Relaxed surfaces of MgCa3Te4 (R-3m)

Miller indices refer to the conventional cell with roughly a = 4.4 Å, c = 42.9 Å. A slab's termination, or an adsorbate's site, needn't be the most stable one. Unless it was free, the lattice is the bulk crystal's, which may come from another functional.

A (01-18) slab (12 Ca, 4 Mg and 16 Te atoms), relaxed in r2SCAN+rVV10:
32
Lattice="4.4092 0 0 0 17.6785 0 0 0 24.5967" pbc="T T F"
Te 0 4.535 7.424
Te 0 17.665 7.425
Te 0 13.087 7.537
Ca 2.205 2.26 7.616
Te 0 9.056 7.702
Ca 2.205 15.399 7.679
Ca 2.205 6.783 7.753
Mg 2.205 11.091 7.992
Ca 0 0.038 10.633
Ca 0 4.548 10.612
Te 2.205 2.292 10.707
Mg 0 8.858 10.654
Ca 0 13.207 10.712
Te 2.205 10.935 10.824
Te 2.205 15.466 10.771
Te 2.205 6.817 10.852
Te 0 8.745 13.745
Te 0 0.096 13.825
Te 0 4.628 13.772
Ca 2.205 2.355 13.884
Mg 2.205 6.704 13.943
Te 0 13.271 13.889
Ca 2.205 11.015 13.985
Ca 2.205 15.525 13.963
Mg 0 4.471 16.605
Ca 0 8.78 16.844
Ca 0 0.164 16.918
Te 2.205 6.507 16.895
Ca 0 13.303 16.981
Te 2.205 2.475 17.059
Te 2.205 11.027 17.173
Te 2.205 15.575 17.171

A (0 1 -1 11) slab (24 Ca, 8 Mg and 32 Te atoms), relaxed in r2SCAN+rVV10:
64
Lattice="8.8184 0 0 2.2046 20.1215 0 0 0 25.9899" pbc="T T F"
Te 2.233 2.238 7.685
Te 6.585 2.236 7.683
Mg 8.819 0.861 8.104
Ca 4.411 4.382 8.248
Ca 8.817 4.417 8.224
Te 2.215 6.648 8.404
Te 6.604 6.646 8.409
Ca 4.41 8.796 8.971
Ca 8.817 8.79 8.964
Te 2.203 11.038 9.093
Te 6.615 11.042 9.105
Ca 4.392 13.193 9.623
Ca 8.835 13.194 9.625
Te 2.205 15.449 10.016
Te 6.614 15.386 9.99
Te 2.204 19.392 10.388
Mg 4.498 17.335 10.549
Mg 8.729 17.335 10.549
Te 6.613 19.353 10.518
Ca 2.294 1.605 10.79
Ca 6.523 1.604 10.786
Te 8.817 3.806 11.282
Te 4.41 3.866 11.301
Ca 2.186 6.079 11.55
Ca 6.631 6.08 11.57
Te 4.41 8.307 12.04
Te 8.817 8.317 12.038
Ca 2.208 10.533 12.302
Ca 6.61 10.513 12.273
Te 4.428 12.776 12.663
Te 8.799 12.773 12.664
Mg 2.203 14.813 12.992
Mg 6.615 14.802 12.997
Te 4.39 16.839 13.327
Te 8.838 16.842 13.326
Ca 2.208 19.102 13.717
Ca 6.61 19.082 13.688
Te 2.204 1.187 13.95
Te 6.615 1.177 13.952
Ca 4.428 3.414 14.44
Ca 8.801 3.414 14.42
Te 2.204 5.627 14.689
Te 6.615 5.688 14.708
Ca 4.32 7.889 15.2
Ca 8.909 7.89 15.204
Mg 4.32 12.28 15.441
Mg 8.907 12.279 15.441
Te 2.206 10.262 15.472
Te 6.615 10.223 15.602
Te 2.205 14.229 16
Te 6.613 14.166 15.973
Ca 4.426 16.422 16.367
Ca 8.802 16.421 16.365
Te 2.203 18.573 16.885
Te 6.615 18.577 16.896
Ca 2.203 0.698 17.018
Ca 6.616 0.703 17.026
Te 4.399 2.846 17.585
Te 8.829 2.847 17.581
Ca 2.203 5.112 17.742
Ca 6.616 5.076 17.766
Mg 6.613 8.632 17.886
Te 4.38 7.255 18.305
Te 8.847 7.257 18.307

A (01-15) slab (18 Ca, 6 Mg and 24 Te atoms), relaxed in r2SCAN+rVV10:
48
Lattice="8.8184 0 0 2.2046 15.7907 0 0 0 25.5039" pbc="T T F"
Te 4.476 13.628 8.004
Te 8.748 13.615 8.034
Mg 2.198 14.901 8.371
Ca 2.214 11.453 8.546
Ca 6.603 11.475 8.579
Te 4.416 9.257 8.707
Te 8.812 9.266 8.676
Ca 2.193 7.13 9.282
Ca 6.628 7.127 9.289
Te 4.41 4.947 9.556
Te 8.822 4.899 9.558
Ca 2.269 2.808 10.194
Ca 6.558 2.81 10.186
Te 4.418 0.558 10.549
Te 8.824 0.658 10.564
Mg 4.579 14.233 10.881
Mg 8.668 14.227 10.935
Te 6.616 12.205 11.609
Te 2.202 12.284 11.565
Ca 8.845 9.997 11.786
Ca 4.383 10.001 11.862
Te 2.196 7.773 12.299
Te 6.622 7.786 12.296
Ca 4.409 5.587 12.752
Ca 8.818 5.587 12.752
Te 2.196 3.388 13.208
Te 6.622 3.4 13.205
Ca 4.435 1.173 13.642
Ca 8.792 1.177 13.718
Te 8.821 14.681 13.939
Te 4.407 14.759 13.895
Mg 2.355 12.738 14.569
Mg 6.444 12.732 14.623
Te 8.813 10.516 14.939
Te 4.4 10.616 14.955
Ca 2.261 8.364 15.318
Ca 6.549 8.366 15.31
Te 4.408 6.227 15.948
Te 8.815 6.274 15.946
Ca 2.19 4.047 16.215
Ca 6.626 4.044 16.222
Te 4.403 1.916 16.797
Te 8.825 1.908 16.828
Ca 4.42 15.49 16.925
Ca 8.809 15.511 16.958
Mg 8.825 12.063 17.133
Te 2.275 13.35 17.47
Te 6.547 13.336 17.5
